Relaxed structures: PbHf0.25Ti0.75O3/CaSnO3 on BaHf0.25Ti0.75O3(001)

Each layer is strained to the substrate's lattice, and an alloy is one ordered cell. In a superlattice, the layers' middles were held while the interfaces relaxed.

A superlattice of the two layers (Ca11Hf3O72Pb13Sn11Ti10), relaxed in r2SCAN:
120
Lattice="5.713 0 0 0 5.713 0 -0.0586 -0.0017 46.9722" pbc="T T T"
Sn 0.009 5.673 0.044
Ti 2.823 2.77 0.059
O 4.109 1.366 0.337
O 4.404 4.15 0.362
Ca 5.677 2.634 1.892
O 2.361 3.017 1.917
Ca 2.894 5.421 1.897
O 0.556 0.232 1.976
O 3.988 1.136 3.481
O 4.57 4.004 3.473
Sn 5.697 0.006 3.906
Sn 2.868 2.846 3.894
O 1.156 1.691 4.311
O 1.701 4.539 4.278
Ca 2.787 0.269 5.828
O 3.457 2.627 5.844
Ca 0.067 3.128 5.838
O 5.113 5.48 5.847
O 1.156 1.691 7.378
O 1.7 4.548 7.378
Sn 0 0 7.792
Sn 2.857 2.857 7.792
O 4.013 1.165 8.206
O 4.557 4.022 8.206
O 0.596 0.226 9.74
Ca 5.651 2.583 9.74
O 2.26 3.083 9.74
Ca 2.918 5.44 9.74
O 4.013 1.165 11.274
O 4.557 4.022 11.274
Sn 0 0 11.688
Sn 2.857 2.857 11.688
O 1.156 1.691 12.102
O 1.7 4.548 12.102
Ca 2.795 0.273 13.636
O 3.453 2.63 13.636
Ca 0.062 3.13 13.636
O 5.117 5.487 13.636
O 1.157 1.689 15.149
O 1.702 4.551 15.172
Sn -0.002 0.006 15.571
Sn 2.855 2.852 15.574
O 4.011 1.163 15.992
O 4.555 4.024 15.992
O 0.593 0.245 17.508
Ca 5.647 2.603 17.534
O 2.256 3.061 17.509
Ca 2.91 5.424 17.508
O 4.504 4.048 19.045
O 4.006 1.179 19.066
Sn -0.01 5.709 19.431
Sn 2.831 2.844 19.463
O 1.643 4.509 19.784
O 1.104 1.724 19.863
O 5.329 5.504 21.409
Pb 2.812 0.168 21.461
O 3.331 2.809 21.46
Ca 0.049 3.095 21.504
O 1.318 1.588 23.111
O 1.522 4.282 23.172
Hf -0.003 0.1 23.39
Ti 2.904 2.966 23.368
O 4.117 1.338 23.598
O 4.36 4.111 23.594
Pb 2.885 0.31 25.424
O 2.629 2.745 25.38
Pb 0.038 3.098 25.413
O 0.198 5.567 25.43
O 4.268 1.339 27.178
O 4.274 4.193 27.179
Ti -0.01 0.165 27.326
Ti 2.868 3.04 27.323
O 1.405 1.34 27.479
O 1.42 4.185 27.484
Pb 0.046 3.059 29.246
O 5.476 5.585 29.209
Pb 2.828 0.26 29.253
O 3.055 2.746 29.269
O 1.446 1.469 31.051
O 1.451 4.248 31.052
Hf -0.023 -0.001 31.252
Ti 2.834 2.856 31.252
O 4.217 1.464 31.453
O 4.222 4.242 31.453
O 2.602 2.855 33.242
O 0.222 0 33.292
Pb 2.862 -0.001 33.269
Pb 5.61 2.856 33.271
O 4.252 1.429 34.998
O 4.253 4.282 34.998
Ti -0.032 -0.001 35.182
Ti 2.825 2.856 35.182
O 1.397 1.429 35.367
O 1.397 4.282 35.367
Pb 2.787 -0.001 37.096
O 5.428 -0.001 37.072
Pb 0.04 2.855 37.094
O 3.048 2.856 37.123
O 1.399 1.526 38.943
O 1.434 4.295 38.929
Ti 2.859 2.8 39.09
Hf -0.04 5.674 39.116
O 4.217 1.523 39.251
O 4.159 4.309 39.274
Pb 0.036 2.628 41.149
O 2.602 2.984 41.115
Pb 2.833 5.399 41.114
O 0.127 0.156 41.172
O 4.235 1.537 42.931
O 4.239 4.384 42.922
Ti 2.834 2.689 43.071
Ti 5.65 5.57 43.074
O 1.357 1.576 43.193
O 1.367 4.413 43.199
O 5.441 0.172 44.994
Pb -0.031 2.665 44.964
O 3.008 2.982 45.024
Pb 2.775 5.439 44.989
O 1.232 1.674 46.792
O 1.596 4.476 46.798
